Relaxed structures: Co3PdN

One point defect at a time was put into Co3PdN: Co-on-Pd antisite; H interstitial. The perfect cell has 35 atoms. Its lattice was held, and the atoms relaxed.

A neutral Co-on-Pd antisite in Co3PdN (Pm-3m), 35-atom cell, spin-polarized, relaxed in r2SCAN:
{"group": "R-3", "cell": {"a": 14.181, "c": 6.564}, "sites": [["Co", "3a", 0, 0, 0], ["Co", "9e", 0, 0.5, 0], ["Co", "18f", 0.0234, 0.619, 0.3346], ["Co", "18f", 0.0238, 0.1164, 0.3249], ["Co", "18f", 0.0694, 0.8607, 0.0003], ["N", "3b", 0, 0, 0.5], ["N", "18f", 0.0479, 0.239, 0.1671], ["Pd", "18f", 0.0479, 0.2372, 0.6666]]}

A neutral Co-on-Pd antisite in Co3PdN (Pm-3m), 35-atom cell, spin-polarized, relaxed in PBEsol:
{"group": "R-3", "cell": {"a": 14.002, "c": 6.482}, "sites": [["Co", "3a", 0, 0, 0], ["Co", "9e", 0, 0.5, 0], ["Co", "18f", 0.0231, 0.1153, 0.3227], ["Co", "18f", 0.0237, 0.6195, 0.3336], ["Co", "18f", 0.069, 0.8614, 0.0001], ["N", "3b", 0, 0, 0.5], ["N", "18f", 0.0478, 0.2388, 0.1667], ["Pd", "18f", 0.0483, 0.2383, 0.6649]]}

A neutral H interstitial in Co3PdN (Pm-3m), 35-atom cell, spin-polarized, relaxed in r2SCAN:
36
Lattice="3.79 -3.79 -3.79 -3.79 0 -7.5799 7.5799 3.79 0" pbc="T T T"
Co -0.001 -1.903 -9.484
N 1.895 -1.908 -9.485
Co 3.79 -1.895 -9.475
Co 5.69 0.004 -9.482
Co 1.895 -1.902 -7.579
Pd -0.027 -0.001 -7.582
H 1.895 0 -7.58
Pd 3.817 0.001 -7.578
Pd 7.58 0.007 -7.579
Co 1.895 1.902 -7.581
Co 5.685 1.895 -7.58
Pd 3.789 3.783 -7.581
N 1.895 -1.902 -5.674
Co 3.791 -1.903 -5.676
N 5.685 -1.895 -5.685
Co -1.9 -0.004 -5.678
Co 1.896 0.002 -5.676
Co 5.69 -0.002 -5.681
Co 9.475 0 -5.685
N 1.895 1.908 -5.675
Co 3.791 1.903 -5.676
N 5.686 1.891 -5.688
Co 7.579 1.886 -5.676
Co 1.894 -1.89 -3.787
Co 5.679 -1.89 -3.792
Pd -0.003 0.005 -3.795
Pd 3.79 0 -3.79
Pd 7.583 -0.005 -3.785
Co 1.901 1.89 -3.788
Co 5.686 1.89 -3.793
N 1.894 -1.891 -1.892
Co 1.89 0.002 -1.899
Co 5.684 -0.002 -1.904
Co 3.789 1.903 -1.904
N 5.685 1.902 -1.906
Co 7.58 1.904 -1.904

A neutral H interstitial in Co3PdN (Pm-3m), 35-atom cell, spin-polarized, relaxed in PBEsol:
36
Lattice="3.7422 -3.7422 -3.7422 -3.7422 0 -7.4844 7.4844 3.7422 0" pbc="T T T"
Co -0.002 -1.88 -9.363
N 1.87 -1.883 -9.365
Co 3.742 -1.871 -9.356
Co 5.621 0.005 -9.365
Co 1.871 -1.878 -7.483
Pd -0.042 0.001 -7.486
H 1.871 0 -7.484
Pd 3.784 -0.001 -7.483
Pd 7.483 0.006 -7.482
Co 1.872 1.878 -7.485
Co 5.613 1.871 -7.484
Pd 3.743 3.736 -7.487
N 1.871 -1.877 -5.603
Co 3.743 -1.879 -5.606
N 5.613 -1.871 -5.613
Co -1.879 -0.005 -5.604
Co 1.872 0.002 -5.605
Co 5.621 -0.002 -5.604
Co 9.356 0 -5.613
N 1.872 1.883 -5.604
Co 3.744 1.88 -5.605
N 5.614 1.867 -5.617
Co 7.483 1.863 -5.605
Co 1.871 -1.869 -3.739
Co 5.606 -1.864 -3.744
Pd -0.002 0.004 -3.748
Pd 3.742 0 -3.742
Pd 7.486 -0.004 -3.736
Co 1.879 1.864 -3.74
Co 5.614 1.869 -3.745
N 1.871 -1.867 -1.868
Co 1.864 0.002 -1.881
Co 5.613 -0.002 -1.879
Co 3.741 1.879 -1.878
N 5.613 1.877 -1.882
Co 7.486 1.879 -1.88
